Relaxed structures from a DFT study of Al on Ru's site at the basal ⟨a⟩ edge dislocation in Ru (P63/mmc)

They can include metastable forms and reference structures, such as a clean host or a free molecule. Learned potentials proposed many of the starting structures, and made any amorphous part.

The defect in the dipole's cell (AlRu743), relaxed in PBEsol with the first 502 atoms held:
744
Lattice="41.8698 0 0 0.0729 25.5336 2.3305 0 0 9.3219" pbc="T T T"
Ru 9.901 5.577 0.554
Ru 4.471 1.298 0.74
Ru 15.733 1.311 0.733
Ru 7.262 1.406 0.698
Ru 10.095 1.443 0.69
Ru 12.938 1.419 0.696
Ru 4.173 5.471 0.749
Ru 16.022 5.474 0.738
Ru 7.103 5.578 0.681
Ru 13.245 5.621 0.669
Ru 35.215 0.752 0.82
Ru 37.989 0.869 0.803
Ru 40.768 1.008 0.784
Ru 1.676 1.15 0.764
Ru 18.534 1.159 0.763
Ru 29.698 4.915 0.788
Ru 32.416 4.92 0.789
Ru 26.981 4.971 0.786
Ru 35.134 4.976 0.785
Ru 24.264 5.072 0.781
Ru 37.849 5.077 0.781
Ru 21.541 5.201 0.775
Ru 40.57 5.202 0.775
Ru 1.43 5.335 0.768
Ru 18.815 5.339 0.767
Ru 8.628 3.496 1.405
Ru 11.547 3.532 1.365
Ru 0.19 3.17 1.537
Ru 20.036 3.173 1.536
Ru 2.963 3.311 1.514
Ru 17.249 3.324 1.504
Ru 5.788 3.47 1.456
Ru 14.428 3.473 1.461
Ru 31.063 7.032 1.546
Ru 25.691 7.139 1.548
Ru 28.376 7.061 1.546
Ru 33.751 7.065 1.547
Ru 36.436 7.144 1.549
Ru 36.339 11.405 1.531
Ru 38.963 11.541 1.546
Ru 38.817 15.85 1.534
Ru 31.051 2.791 1.58
Ru 33.801 2.825 1.576
Ru 25.554 2.906 1.566
Ru 36.548 2.911 1.566
Ru 22.799 3.031 1.552
Ru 39.3 3.033 1.553
Ru 23.013 7.254 1.551
Ru 39.115 7.257 1.551
Ru 20.35 7.39 1.56
Ru 41.782 7.389 1.557
Ru 2.553 7.53 1.575
Ru 17.712 7.539 1.58
Ru 5.15 7.698 1.622
Ru 15.136 7.723 1.636
Ru 41.578 11.687 1.561
Ru 2.316 11.837 1.58
Ru 17.971 11.848 1.583
Ru 4.92 11.984 1.602
Ru 15.368 11.998 1.605
Ru 7.533 12.089 1.621
Ru 10.146 12.115 1.636
Ru 12.755 12.094 1.623
Ru 41.43 16 1.55
Ru 2.19 16.139 1.56
Ru 4.835 16.262 1.568
Ru 7.493 16.35 1.574
Ru 15.468 16.273 1.569
Ru 10.153 16.38 1.577
Ru 12.812 16.356 1.575
Ru 7.663 7.888 1.708
Ru 12.62 7.874 1.74
Ru 10.159 7.818 1.769
Ru 11.422 5.6 2.842
Ru 8.68 5.588 2.918
Ru 8.665 1.425 3.028
Ru 11.523 1.447 3.008
Ru 14.332 1.374 3.049
Ru 5.598 5.536 3.048
Ru 36.601 0.806 3.144
Ru 39.378 0.937 3.123
Ru 0.287 1.079 3.105
Ru 19.927 1.083 3.104
Ru 3.072 1.224 3.084
Ru 17.135 1.235 3.081
Ru 5.876 1.366 3.051
Ru 28.34 4.937 3.118
Ru 31.057 4.91 3.119
Ru 33.775 4.941 3.117
Ru 25.622 5.018 3.114
Ru 36.492 5.023 3.114
Ru 22.904 5.135 3.109
Ru 39.209 5.138 3.109
Ru 0.062 5.268 3.103
Ru 20.179 5.269 3.102
Ru 2.804 5.402 3.094
Ru 17.424 5.408 3.087
Ru 14.637 5.551 3.055
Ru 33.728 9.185 3.083
Ru 36.386 9.271 3.089
Ru 39.031 9.393 3.096
Ru 20.483 9.535 3.108
Ru 41.662 9.532 3.106
Ru 2.405 9.682 3.123
Ru 17.877 9.694 3.126
Ru 38.906 13.695 3.076
Ru 41.514 13.845 3.095
Ru 2.259 13.991 3.11
Ru 4.883 14.128 3.126
Ru 15.413 14.139 3.127
Ru 7.516 14.218 3.138
Ru 12.781 14.225 3.141
Ru 10.149 14.255 3.145
Ru 38.666 18.003 3.083
Ru 41.309 18.143 3.099
Ru 2.106 18.274 3.105
Ru 4.784 18.389 3.108
Ru 15.529 18.399 3.109
Ru 7.47 18.469 3.11
Ru 10.157 18.503 3.111
Ru 12.845 18.476 3.11
Ru 38.25 22.219 3.148
Ru 41.029 22.362 3.119
Ru 1.918 22.499 3.104
Ru 4.67 22.621 3.091
Ru 15.664 22.633 3.09
Ru 7.418 22.709 3.08
Ru 10.166 22.745 3.076
Ru 12.916 22.717 3.08
Ru 33.83 0.711 3.159
Ru 4.992 9.849 3.151
Ru 15.295 9.866 3.158
Ru 7.577 9.971 3.202
Ru 10.145 9.992 3.228
Ru 12.716 9.982 3.209
Ru 10.095 3.496 3.707
Ru 12.965 3.523 3.729
Ru 4.374 3.387 3.818
Ru 15.847 3.402 3.819
Ru 7.219 3.535 3.766
Ru 6.004 24.78 3.836
Ru 14.339 24.794 3.835
Ru 8.776 24.852 3.818
Ru 11.563 24.857 3.816
Ru 29.679 2.797 3.911
Ru 32.426 2.8 3.909
Ru 35.174 2.863 3.902
Ru 24.178 2.965 3.89
Ru 37.924 2.969 3.89
Ru 21.42 3.101 3.875
Ru 40.679 3.101 3.876
Ru 1.574 3.241 3.858
Ru 18.645 3.248 3.851
Ru 29.719 7.038 3.877
Ru 32.407 7.041 3.877
Ru 27.032 7.095 3.877
Ru 35.094 7.098 3.878
Ru 24.351 7.192 3.88
Ru 37.776 7.198 3.88
Ru 21.679 7.32 3.885
Ru 40.451 7.322 3.884
Ru 1.236 7.458 3.894
Ru 19.028 7.463 3.896
Ru 3.858 7.61 3.922
Ru 16.419 7.627 3.931
Ru 37.652 11.47 3.869
Ru 40.271 11.614 3.884
Ru 1.012 11.762 3.901
Ru 3.618 11.914 3.922
Ru 16.671 11.926 3.925
Ru 6.225 12.043 3.942
Ru 14.065 12.057 3.946
Ru 40.121 15.926 3.873
Ru 0.873 16.07 3.886
Ru 3.511 16.205 3.895
Ru 16.792 16.215 3.895
Ru 6.163 16.311 3.901
Ru 14.141 16.321 3.902
Ru 8.823 16.374 3.906
Ru 11.482 16.376 3.906
Ru 39.795 20.197 3.889
Ru 0.649 20.329 3.881
Ru 3.369 20.455 3.876
Ru 16.955 20.466 3.876
Ru 6.086 20.557 3.871
Ru 8.803 20.618 3.868
Ru 11.521 20.618 3.868
Ru 14.239 20.567 3.871
Ru 36.747 24.236 3.919
Ru 39.541 24.381 3.892
Ru 0.451 24.524 3.873
Ru 3.228 24.663 3.855
Ru 17.116 24.674 3.852
Ru 6.408 7.809 3.983
Ru 13.884 7.835 4.021
Ru 8.841 12.116 3.961
Ru 11.449 12.112 3.962
Ru 8.9 7.882 4.086
Ru 11.399 7.853 4.086
Ru 10.269 5.571 5.209
Ru 13.051 5.58 5.301
Ru 40.768 1.008 5.445
Ru 1.677 1.151 5.426
Ru 18.533 1.158 5.423
Ru 4.471 1.296 5.399
Ru 15.732 1.314 5.398
Ru 7.263 1.408 5.362
Ru 10.099 1.441 5.35
Ru 12.938 1.415 5.354
Ru 29.699 4.918 5.45
Ru 32.417 4.917 5.449
Ru 26.981 4.971 5.446
Ru 35.133 4.976 5.447
Ru 24.264 5.072 5.442
Ru 37.85 5.078 5.442
Ru 21.542 5.2 5.436
Ru 40.57 5.203 5.437
Ru 1.424 5.335 5.429
Ru 18.805 5.34 5.428
Ru 4.2 5.466 5.408
Ru 16.055 5.485 5.403
Ru 6.974 5.611 5.356
Ru 35.058 9.222 5.416
Ru 37.711 9.328 5.423
Ru 40.349 9.462 5.431
Ru 1.101 9.605 5.444
Ru 19.177 9.613 5.447
Ru 37.604 13.618 5.395
Ru 40.21 13.77 5.416
Ru 0.951 13.918 5.433
Ru 3.57 14.062 5.449
Ru 39.986 18.074 5.423
Ru 0.77 18.21 5.434
Ru 3.444 18.335 5.437
Ru 6.126 18.435 5.439
Ru 14.188 18.442 5.44
Ru 8.813 18.493 5.441
Ru 11.502 18.498 5.441
Ru 0.54 22.431 5.442
Ru 3.295 22.563 5.428
Ru 17.041 22.574 5.428
Ru 6.044 22.671 5.416
Ru 8.793 22.734 5.408
Ru 11.54 22.739 5.406
Ru 14.29 22.681 5.415
Ru 35.215 0.753 5.481
Ru 37.99 0.869 5.463
Ru 3.703 9.761 5.466
Ru 16.585 9.782 5.469
Ru 6.28 9.925 5.505
Ru 14.003 9.938 5.516
Ru 16.725 14.076 5.45
Ru 6.198 14.183 5.463
Ru 8.833 14.246 5.474
Ru 14.098 14.19 5.466
Ru 11.465 14.251 5.474
Ru 39.644 22.291 5.46
Ru 8.864 9.995 5.552
Ru 11.425 9.997 5.553
Ru 8.654 3.524 6.037
Ru 5.778 3.46 6.131
Ru 11.563 3.492 6.06
Ru 14.411 3.491 6.104
Ru 10.173 24.868 6.145
Ru 31.052 2.791 6.241
Ru 33.8 2.825 6.238
Ru 25.555 2.905 6.227
Ru 36.549 2.911 6.227
Ru 22.8 3.03 6.213
Ru 39.301 3.033 6.214
Ru 0.189 3.17 6.199
Ru 20.034 3.174 6.195
Ru 2.968 3.313 6.171
Ru 17.253 3.323 6.17
Ru 31.063 7.032 6.207
Ru 25.691 7.139 6.209
Ru 28.375 7.061 6.207
Ru 33.75 7.065 6.208
Ru 36.436 7.144 6.209
Ru 23.013 7.254 6.212
Ru 39.115 7.258 6.212
Ru 20.35 7.39 6.219
Ru 41.782 7.389 6.219
Ru 2.556 7.528 6.234
Ru 17.717 7.541 6.242
Ru 36.338 11.404 6.192
Ru 38.963 11.541 6.207
Ru 41.578 11.687 6.222
Ru 2.316 11.837 6.241
Ru 17.971 11.849 6.244
Ru 38.818 15.85 6.194
Ru 41.43 15.999 6.211
Ru 2.19 16.139 6.221
Ru 4.835 16.262 6.229
Ru 7.493 16.349 6.235
Ru 15.468 16.273 6.23
Ru 10.152 16.38 6.238
Ru 12.812 16.356 6.235
Ru 38.414 20.13 6.224
Ru 41.158 20.264 6.215
Ru 2.01 20.394 6.209
Ru 4.727 20.509 6.204
Ru 15.597 20.52 6.204
Ru 7.445 20.594 6.2
Ru 10.162 20.626 6.198
Ru 12.879 20.6 6.2
Ru 38.146 24.308 6.234
Ru 40.931 24.453 6.213
Ru 1.84 24.595 6.194
Ru 18.507 24.604 6.193
Ru 4.617 24.726 6.174
Ru 15.727 24.736 6.174
Ru 7.388 24.823 6.159
Ru 12.949 24.831 6.153
Ru 5.148 7.696 6.282
Ru 15.139 7.734 6.302
Ru 4.92 11.984 6.263
Ru 15.369 11.998 6.266
Ru 7.533 12.088 6.28
Ru 10.145 12.115 6.297
Ru 12.755 12.094 6.286
Ru 10.139 7.82 6.431
Ru 7.669 7.877 6.381
Ru 12.633 7.89 6.387
Ru 8.727 5.606 7.514
Ru 11.46 5.591 7.553
Ru 3.073 1.223 7.745
Ru 17.135 1.237 7.741
Ru 5.872 1.363 7.715
Ru 8.673 1.441 7.674
Ru 11.529 1.432 7.689
Ru 14.325 1.382 7.705
Ru 5.578 5.539 7.727
Ru 14.614 5.551 7.693
Ru 33.728 9.184 7.744
Ru 38.906 13.695 7.737
Ru 38.669 18.001 7.742
Ru 7.418 22.709 7.742
Ru 10.167 22.744 7.737
Ru 12.915 22.716 7.74
Ru 33.826 0.711 7.824
Ru 36.601 0.808 7.803
Ru 39.378 0.937 7.785
Ru 0.286 1.079 7.766
Ru 19.926 1.083 7.765
Ru 28.34 4.937 7.779
Ru 31.057 4.91 7.78
Ru 33.775 4.941 7.779
Ru 25.622 5.018 7.775
Ru 36.492 5.023 7.775
Ru 22.904 5.135 7.77
Ru 39.209 5.138 7.77
Ru 0.06 5.268 7.764
Ru 20.178 5.269 7.763
Ru 2.807 5.401 7.752
Ru 17.427 5.41 7.752
Ru 36.386 9.271 7.75
Ru 39.031 9.393 7.757
Ru 20.483 9.535 7.768
Ru 41.662 9.532 7.768
Ru 2.405 9.682 7.783
Ru 17.878 9.694 7.788
Ru 4.992 9.846 7.812
Ru 15.296 9.871 7.82
Ru 41.515 13.844 7.756
Ru 2.259 13.991 7.771
Ru 4.883 14.127 7.786
Ru 15.413 14.14 7.789
Ru 7.516 14.219 7.8
Ru 12.781 14.225 7.801
Ru 10.149 14.255 7.806
Ru 41.309 18.143 7.761
Ru 2.105 18.275 7.767
Ru 4.785 18.389 7.769
Ru 15.53 18.399 7.77
Ru 7.469 18.47 7.771
Ru 10.158 18.503 7.772
Ru 12.845 18.476 7.771
Ru 38.255 22.221 7.804
Ru 41.028 22.362 7.781
Ru 1.919 22.499 7.765
Ru 4.671 22.622 7.751
Ru 15.664 22.633 7.752
Ru 7.572 9.978 7.861
Ru 10.147 9.992 7.889
Ru 12.711 9.979 7.872
Ru 7.233 3.523 8.403
Ru 10.09 3.501 8.373
Ru 12.978 3.547 8.415
Ru 21.419 3.101 8.536
Ru 40.678 3.101 8.538
Ru 1.576 3.241 8.517
Ru 18.647 3.249 8.515
Ru 4.365 3.387 8.488
Ru 15.836 3.402 8.469
Ru 29.719 7.039 8.538
Ru 32.407 7.04 8.538
Ru 27.032 7.094 8.539
Ru 35.094 7.1 8.539
Ru 24.351 7.193 8.541
Ru 37.776 7.197 8.541
Ru 21.679 7.32 8.545
Ru 40.451 7.322 8.545
Ru 37.652 11.469 8.53
Ru 40.271 11.614 8.545
Ru 40.12 15.926 8.534
Ru 0.873 16.071 8.547
Ru 39.789 20.197 8.549
Ru 0.649 20.33 8.542
Ru 3.37 20.455 8.537
Ru 16.956 20.466 8.537
Ru 6.086 20.557 8.532
Ru 8.803 20.615 8.529
Ru 11.521 20.622 8.529
Ru 14.238 20.566 8.532
Ru 0.45 24.524 8.534
Ru 3.229 24.663 8.515
Ru 17.116 24.675 8.513
Ru 6.003 24.781 8.498
Ru 8.778 24.85 8.479
Ru 14.338 24.793 8.495
Ru 11.565 24.858 8.479
Ru 29.678 2.797 8.571
Ru 32.425 2.8 8.572
Ru 35.175 2.863 8.563
Ru 24.178 2.964 8.551
Ru 37.923 2.969 8.551
Ru 1.237 7.458 8.554
Ru 19.03 7.463 8.559
Ru 3.858 7.607 8.583
Ru 16.42 7.631 8.595
Ru 1.012 11.762 8.562
Ru 3.618 11.912 8.583
Ru 16.671 11.928 8.587
Ru 6.224 12.047 8.604
Ru 8.841 12.112 8.62
Ru 11.449 12.118 8.625
Ru 14.064 12.053 8.607
Ru 3.511 16.204 8.556
Ru 16.792 16.216 8.557
Ru 6.163 16.312 8.562
Ru 14.141 16.32 8.564
Ru 8.823 16.373 8.567
Ru 11.483 16.377 8.567
Ru 36.747 24.234 8.578
Ru 39.541 24.382 8.554
Ru 6.411 7.811 8.66
Ru 13.888 7.837 8.66
Ru 8.905 7.877 8.739
Ru 11.405 7.865 8.753
Ru 35.058 9.221 10.077
Ru 37.71 9.328 10.084
Ru 40.349 9.461 10.092
Ru 1.102 9.605 10.105
Ru 19.177 9.613 10.107
Ru 3.701 9.763 10.126
Ru 16.581 9.779 10.133
Ru 37.604 13.62 10.057
Ru 40.21 13.77 10.077
Ru 0.951 13.918 10.094
Ru 3.57 14.063 10.11
Ru 16.725 14.075 10.112
Ru 6.198 14.181 10.124
Ru 8.833 14.248 10.134
Ru 11.465 14.249 10.136
Ru 14.098 14.192 10.126
Ru 39.985 18.074 10.086
Ru 0.77 18.21 10.094
Ru 3.444 18.335 10.098
Ru 6.126 18.434 10.101
Ru 14.188 18.444 10.101
Ru 8.813 18.495 10.102
Ru 11.502 18.497 10.102
Ru 39.642 22.291 10.123
Ru 0.54 22.431 10.102
Ru 3.295 22.563 10.089
Ru 17.041 22.575 10.089
Ru 6.044 22.671 10.077
Ru 8.793 22.735 10.068
Ru 11.541 22.739 10.069
Ru 14.289 22.68 10.076
Ru 6.283 9.923 10.167
Ru 14.004 9.938 10.177
Ru 8.863 10.001 10.21
Ru 11.424 9.991 10.218
Ru 4.617 24.724 10.837
Ru 15.725 24.739 10.833
Ru 7.392 24.823 10.816
Ru 12.953 24.833 10.817
Ru 10.167 24.869 10.807
Ru 38.411 20.131 10.888
Ru 41.159 20.264 10.876
Ru 2.01 20.394 10.87
Ru 4.728 20.509 10.865
Ru 15.597 20.52 10.865
Ru 7.445 20.593 10.861
Ru 10.162 20.626 10.859
Ru 12.88 20.6 10.861
Ru 38.145 24.309 10.896
Ru 40.932 24.453 10.874
Ru 1.84 24.595 10.855
Ru 18.506 24.604 10.854
Ru 26.884 0.745 0.825
Ru 29.656 0.672 0.836
Ru 32.442 0.68 0.835
Ru 24.102 0.865 0.804
Ru 21.321 1.008 0.785
Ru 28.495 15.528 1.448
Ru 31.055 15.551 1.421
Ru 28.438 11.302 1.516
Ru 31.072 11.28 1.51
Ru 33.705 11.312 1.518
Ru 25.806 11.395 1.529
Ru 23.183 11.53 1.546
Ru 25.925 15.635 1.509
Ru 33.64 15.559 1.46
Ru 36.219 15.692 1.503
Ru 23.344 15.84 1.534
Ru 28.306 2.818 1.577
Ru 20.574 11.69 1.563
Ru 20.738 16.005 1.552
Ru 18.113 16.15 1.562
Ru 28.552 17.669 2.94
Ru 31.059 17.692 2.873
Ru 28.462 13.436 3.033
Ru 31.071 13.414 3.017
Ru 33.684 13.45 3.036
Ru 33.541 17.658 2.965
Ru 36.064 17.837 3.031
Ru 25.492 0.801 3.143
Ru 22.712 0.935 3.126
Ru 28.408 9.178 3.082
Ru 31.069 9.152 3.08
Ru 25.753 9.258 3.088
Ru 23.108 9.386 3.096
Ru 25.848 13.516 3.059
Ru 36.3 13.548 3.053
Ru 23.247 13.688 3.074
Ru 20.644 13.847 3.095
Ru 18.034 14.001 3.112
Ru 26.042 17.778 3.073
Ru 23.496 17.995 3.081
Ru 20.869 18.148 3.106
Ru 18.209 18.285 3.107
Ru 23.967 22.213 3.148
Ru 21.188 22.364 3.126
Ru 18.419 22.508 3.105
Ru 28.274 0.703 3.163
Ru 31.048 0.667 3.169
Ru 29.676 22.026 3.245
Ru 26.819 22.058 3.225
Ru 35.443 22.083 3.189
Ru 32.577 21.965 3.252
Ru 29.756 11.282 3.844
Ru 32.387 11.29 3.843
Ru 29.788 15.545 3.757
Ru 32.345 15.541 3.765
Ru 27.211 15.59 3.8
Ru 34.936 15.606 3.814
Ru 26.93 2.857 3.902
Ru 27.122 11.352 3.851
Ru 35.022 11.352 3.854
Ru 24.492 11.456 3.871
Ru 21.878 11.611 3.885
Ru 19.272 11.769 3.904
Ru 24.627 15.749 3.854
Ru 37.515 15.773 3.851
Ru 22.041 15.923 3.878
Ru 19.426 16.078 3.889
Ru 25.165 20.056 3.912
Ru 37.025 20.064 3.905
Ru 22.419 20.199 3.897
Ru 19.678 20.339 3.884
Ru 25.487 24.227 3.922
Ru 22.688 24.378 3.897
Ru 19.9 24.529 3.873
Ru 34.243 19.929 3.977
Ru 28.198 19.97 4.047
Ru 28.294 24.108 3.965
Ru 31.131 24.095 3.954
Ru 33.947 24.115 3.951
Ru 30.972 19.938 4.094
Ru 32.31 17.645 5.236
Ru 29.799 17.674 5.231
Ru 27.329 17.697 5.291
Ru 34.806 17.726 5.328
Ru 21.32 1.008 5.446
Ru 27.079 9.214 5.415
Ru 29.738 9.161 5.41
Ru 32.398 9.162 5.411
Ru 24.429 9.322 5.423
Ru 21.793 9.459 5.432
Ru 29.769 13.426 5.351
Ru 32.377 13.421 5.356
Ru 27.153 13.479 5.373
Ru 34.995 13.492 5.377
Ru 24.546 13.609 5.397
Ru 21.947 13.768 5.418
Ru 19.34 13.925 5.435
Ru 24.81 17.909 5.382
Ru 37.362 17.923 5.397
Ru 22.193 18.075 5.43
Ru 19.542 18.218 5.435
Ru 16.87 18.346 5.439
Ru 19.8 22.438 5.444
Ru 26.88 0.745 5.482
Ru 29.663 0.677 5.5
Ru 32.438 0.681 5.497
Ru 24.105 0.864 5.467
Ru 25.372 22.137 5.5
Ru 36.853 22.148 5.494
Ru 22.578 22.288 5.473
Ru 28.257 22.018 5.6
Ru 31.136 22.041 5.58
Ru 34.009 21.999 5.552
Ru 28.5 15.549 6.108
Ru 31.07 15.539 6.092
Ru 33.64 15.562 6.116
Ru 28.304 2.82 6.237
Ru 28.44 11.309 6.173
Ru 31.071 11.281 6.173
Ru 33.705 11.317 6.178
Ru 25.806 11.392 6.19
Ru 23.185 11.535 6.207
Ru 20.575 11.691 6.225
Ru 25.922 15.661 6.165
Ru 36.228 15.685 6.169
Ru 23.343 15.843 6.201
Ru 20.737 16.003 6.213
Ru 18.111 16.15 6.223
Ru 23.804 20.127 6.241
Ru 21.04 20.269 6.219
Ru 18.317 20.404 6.211
Ru 24.086 24.302 6.241
Ru 21.292 24.454 6.214
Ru 26.558 19.98 6.269
Ru 35.659 19.988 6.263
Ru 29.71 24.086 6.307
Ru 32.551 24.107 6.284
Ru 26.885 24.166 6.267
Ru 35.348 24.169 6.262
Ru 32.528 19.953 6.378
Ru 29.847 19.938 6.455
Ru 28.608 17.68 7.52
Ru 31.057 17.712 7.559
Ru 33.553 17.651 7.602
Ru 28.409 9.177 7.743
Ru 31.067 9.157 7.741
Ru 25.751 9.262 7.75
Ru 28.466 13.427 7.692
Ru 31.07 13.427 7.685
Ru 33.686 13.444 7.696
Ru 25.851 13.536 7.714
Ru 36.298 13.553 7.718
Ru 23.251 13.69 7.739
Ru 26.086 17.811 7.684
Ru 36.067 17.836 7.708
Ru 28.269 0.698 7.822
Ru 31.052 0.668 7.831
Ru 25.494 0.8 7.808
Ru 22.713 0.934 7.786
Ru 23.109 9.388 7.758
Ru 20.646 13.848 7.757
Ru 18.034 14.002 7.773
Ru 23.514 17.998 7.758
Ru 20.873 18.147 7.761
Ru 18.209 18.284 7.769
Ru 26.788 22.068 7.848
Ru 35.441 22.067 7.847
Ru 23.982 22.207 7.825
Ru 21.184 22.365 7.784
Ru 18.421 22.508 7.767
Ru 32.59 22.039 7.904
Ru 29.686 21.997 7.95
Ru 32.354 15.534 8.431
Ru 29.778 15.555 8.423
Ru 27.122 11.345 8.512
Ru 29.755 11.296 8.501
Ru 32.387 11.29 8.504
Ru 35.022 11.355 8.515
Ru 24.495 11.47 8.528
Ru 21.879 11.612 8.546
Ru 27.219 15.578 8.469
Ru 34.93 15.619 8.478
Ru 24.645 15.763 8.516
Ru 37.518 15.771 8.514
Ru 22.047 15.924 8.535
Ru 19.681 20.337 8.546
Ru 19.9 24.53 8.535
Ru 26.931 2.858 8.564
Ru 19.272 11.769 8.564
Ru 19.429 16.078 8.55
Ru 28.003 19.933 8.636
Ru 34.118 19.971 8.619
Ru 25.218 20.052 8.595
Ru 37.049 20.061 8.57
Ru 22.408 20.2 8.555
Ru 28.287 24.125 8.61
Ru 31.127 24.071 8.641
Ru 33.957 24.137 8.607
Ru 25.487 24.223 8.589
Ru 22.688 24.377 8.555
Ru 31.32 19.948 8.75
Ru 29.817 17.713 9.868
Ru 32.268 17.661 9.896
Ru 29.769 13.412 10.015
Ru 32.376 13.426 10.02
Ru 27.154 13.487 10.034
Ru 34.994 13.489 10.036
Ru 34.79 17.744 9.992
Al 27.323 17.756 9.955
Ru 27.079 9.228 10.074
Ru 29.739 9.159 10.07
Ru 32.397 9.163 10.072
Ru 24.428 9.319 10.082
Ru 21.793 9.459 10.093
Ru 24.544 13.6 10.056
Ru 21.946 13.767 10.077
Ru 19.34 13.927 10.096
Ru 24.818 17.907 10.06
Ru 37.356 17.925 10.056
Ru 22.207 18.075 10.082
Ru 19.545 18.218 10.098
Ru 16.869 18.346 10.1
Ru 22.57 22.291 10.125
Ru 19.803 22.437 10.107
Ru 28.223 22.02 10.208
Ru 34.022 22.042 10.209
Ru 25.394 22.127 10.181
Ru 36.856 22.147 10.153
Ru 31.144 21.976 10.284
Ru 35.612 20.012 10.909
Ru 23.782 20.129 10.894
Ru 21.047 20.266 10.881
Ru 18.317 20.404 10.871
Ru 29.704 24.092 10.946
Ru 26.891 24.161 10.936
Ru 35.354 24.179 10.925
Ru 24.085 24.299 10.898
Ru 21.294 24.455 10.876
Ru 32.838 19.897 11.031
Ru 26.697 19.994 10.987
Ru 32.544 24.085 10.96
Ru 29.448 19.925 11.062
